Relaxed crystal structures

TiNb2Sb (P42/mmc), relaxed in r2SCAN+rVV10:
{"group": "P4_2/mmc", "cell": {"a": 5.239, "c": 5.249}, "sites": [["Ti", "2e", 0, 0, 0.25], ["Nb", "4k", 0.2456, 0.5, 0.5], ["Sb", "2c", 0, 0.5, 0]]}

Ti5NbSb2 (P-4m2), relaxed in r2SCAN+rVV10:
{"group": "P-4m2", "cell": {"a": 5.225, "c": 5.21}, "sites": [["Nb", "1a", 0, 0, 0], ["Ti", "1d", 0, 0, 0.5], ["Ti", "4k", 0.2477, 0.5, 0.2412], ["Sb", "2g", 0, 0.5, 0.7432]]}

Ti3Nb3Sb2 (R32), relaxed in r2SCAN+rVV10:
{"group": "R32", "cell": {"a": 7.412, "c": 8.996}, "sites": [["Ti", "9d", 0.7404, 0, 0], ["Nb", "9e", 0.2464, 0, 0.5], ["Sb", "6c", 0, 0, 0.2431]]}

Mo3Sb (Pm-3n), relaxed in r2SCAN+rVV10:
{"group": "Pm-3n", "cell": {"a": 5.077}, "sites": [["Mo", "6c", 0.25, 0, 0.5], ["Sb", "2a", 0, 0, 0]]}

Hf3Nb3Sb2 (R32), relaxed in r2SCAN+rVV10:
{"group": "R32", "cell": {"a": 7.641, "c": 9.316}, "sites": [["Hf", "9d", 0.7455, 0, 0], ["Nb", "9e", 0.2495, 0, 0.5], ["Sb", "6c", 0, 0, 0.2503]]}

Ti2TaSb (Ama2), relaxed in r2SCAN+rVV10:
{"group": "Ama2", "cell": {"a": 5.207, "b": 7.394, "c": 7.387}, "sites": [["Ti", "4b", 0.25, 0.1295, 0], ["Ti", "4a", 0, 0, 0.3887], ["Ta", "4b", 0.25, 0.3806, 0.2524], ["Sb", "4b", 0.25, 0.2575, 0.6297]]}

Ti3Nb9AlSb3 (R3), relaxed in r2SCAN+rVV10:
{"group": "R3", "cell": {"a": 7.416, "c": 18.022}, "sites": [["Al", "3a", 0, 0, 0], ["Sb", "3a", 0, 0, 0.2544], ["Sb", "3a", 0, 0, 0.4957], ["Sb", "3a", 0, 0, 0.7505], ["Nb", "9b", -0.0036, 0.2415, 0.1238], ["Nb", "9b", 0.6662, 0.0835, 0.2104], ["Nb", "9b", 0.3419, 0.9237, 0.2931], ["Ti", "9b", -0.0064, 0.7319, 0.3736]]}
